Relaxed surfaces of Ag2In2SeS3 (C2)

Miller indices refer to the conventional cell with roughly a = 13.0 Å, b = 6.0 Å, c = 6.0 Å, beta = 117.0°. A slab's termination, or an adsorbate's site, needn't be the most stable one. Unless it was free, the lattice is the bulk crystal's, which may come from another functional.

A (001) slab (6 Ag, 6 In, 9 S and 3 Se atoms), relaxed in r2SCAN+rVV10 with the first 10 atoms held:
24
Lattice="5.8789 0 0 2.9394 6.4133 0 0 0 29.633" pbc="T T F"
Ag 5.865 4.848 11.826
S 1.36 0.293 12.504
In 2.847 2.182 13.108
S 7.336 4.124 13.76
In 2.847 6.067 14.413
S 4.299 1.543 15.017
Ag 5.865 3.401 15.695
Se 4.371 5.499 16.412
Ag 2.925 1.184 17.129
S 7.239 3.043 17.807
S 4.398 4.007 7.295
S 1.402 1.516 8.218
In 5.431 5.786 8.485
In 2.838 3.334 9.037
S 7.398 5.34 9.839
Ag 6.072 0.888 10.316
Se 4.333 2.774 11.099
In 2.849 4.918 18.404
S 4.444 0.495 19.04
In 5.893 2.392 19.817
S 4.45 4.42 20.258
Ag 2.587 0.361 20.644
Ag 2.8 3.174 21.416
Se 0.95 1.709 22.095

A (101) slab (10 Ag, 10 In, 15 S and 5 Se atoms), relaxed in r2SCAN+rVV10:
40
Lattice="5.8789 0 0 0 16.4543 0 0 0 22.7596" pbc="T T F"
S 1.336 10.536 6.827
Se 1.247 14.811 6.879
S 1.554 6.562 7.074
S 1.439 2.564 7.364
Ag 2.399 12.618 7.656
In 2.475 8.738 7.816
Ag 2.542 0.303 7.853
In 2.528 4.598 8.087
Ag 0.366 10.836 9.11
In 0.029 14.753 9.067
S 4.435 12.724 9.185
In 5.814 2.339 9.312
Ag 0.293 6.593 9.285
S 4.444 0.331 9.423
S 4.584 4.545 9.36
Se 4.449 8.68 9.416
In 3.007 12.788 11.176
S 1.415 14.705 11.216
Ag 2.893 4.84 11.265
Se 1.501 2.554 11.38
S 1.533 10.781 11.38
Ag 2.893 0.267 11.495
S 1.415 6.857 11.543
In 3.007 8.773 11.584
S 4.444 4.776 13.336
Se 4.449 12.882 13.344
S 4.584 0.562 13.399
In 5.814 2.769 13.448
Ag 0.293 14.969 13.475
S 4.435 8.838 13.575
Ag 0.366 10.726 13.649
In 0.029 6.809 13.693
In 2.528 0.51 14.672
Ag 2.542 4.805 14.907
In 2.475 12.823 14.944
Ag 2.399 8.944 15.104
S 1.439 2.543 15.395
S 1.554 14.999 15.686
Se 1.247 6.751 15.88
S 1.336 11.026 15.932

A (110) slab (6 Ag, 6 In, 9 S and 3 Se atoms), relaxed in r2SCAN+rVV10 with the first 10 atoms held:
24
Lattice="5.974 0 0 -2.9518 6.4076 0 0 0 29.447" pbc="T T F"
Se 3.022 1.706 11.799
Ag 1.673 6.066 12.424
S -0.038 4.289 13.053
Ag 1.42 2.382 13.83
S 0.035 0.346 14.434
In -1.443 4.85 15.016
S 3.13 2.898 15.643
In 4.536 0.973 16.322
Se 0.071 5.416 17.023
Ag 1.673 3.369 17.648
S 2.649 0.484 7.589
Ag 4.436 1.907 8.162
Ag 1.254 5.504 8.904
S 0.176 3.144 9.238
In 1.603 1.11 9.694
S 3.174 5.601 10.436
In -1.418 3.644 11.096
S -0.07 1.618 18.279
Ag -1.389 6.298 19.101
S 3.206 4.141 19.544
In 4.516 2.118 20.302
In 1.217 4.553 20.872
S 3.065 0.29 21.075
Se 0.178 2.697 22.169

A (20-1) slab (6 Ag, 6 In, 9 S and 3 Se atoms), relaxed in r2SCAN+rVV10 with the first 10 atoms held:
24
Lattice="5.8789 0 0 2.9394 6.446 0 0 0 29.3243" pbc="T T F"
S 7.239 5.345 11.571
Ag 5.865 3.403 12.477
S 1.457 1.4 12.981
Ag 2.925 5.844 13.485
S 4.299 3.902 14.391
In 2.847 1.968 14.95
Se 4.371 0 15.619
In 5.786 4.478 16.289
S 1.36 2.544 16.848
Ag 5.865 0.602 17.753
S 7.679 4.212 7.377
Ag 5.863 5.565 8.013
Ag 6.198 2.697 8.612
S 1.251 0.351 9.148
In 2.735 4.772 9.558
Se 4.305 2.845 10.362
In 2.843 0.817 11.018
S 4.432 5.064 18.263
Ag 2.683 3.311 18.871
S 4.15 1.235 19.511
In 5.811 5.636 20.273
In 6.15 1.626 20.834
Se 7.382 3.811 21.167
S 4.18 6.223 21.981

A (11-1) slab (6 Ag, 6 In, 9 S and 3 Se atoms), relaxed in r2SCAN+rVV10 with the first 8 atoms held:
24
Lattice="7.0548 0 0 -2.1058 6.7644 0 0 0 25.0417" pbc="T T F"
In 4.151 3.209 11.425
Ag -0.254 6.646 11.39
S 1.807 2.415 11.474
Se 4.271 5.783 11.456
S 5.338 2.367 13.437
In 0.62 3.191 13.504
S 0.644 5.672 13.564
Ag 2.986 6.606 13.652
Se 1.704 2.395 6.726
S 4.218 5.818 7.329
In 1.378 0.189 7.815
Ag 3.754 3.375 7.879
Ag 0.882 2.98 9.13
S 0.742 5.646 9.284
In 3.024 6.61 9.328
S 5.37 2.32 9.458
Se 1.868 2.286 15.566
S 4.218 5.545 15.649
In -0.547 6.482 15.602
Ag 4.544 2.9 15.806
In 4.877 0.084 17.136
Ag 0.107 3.318 17.199
S 0.647 5.741 17.632
S 5.196 2.213 18.121
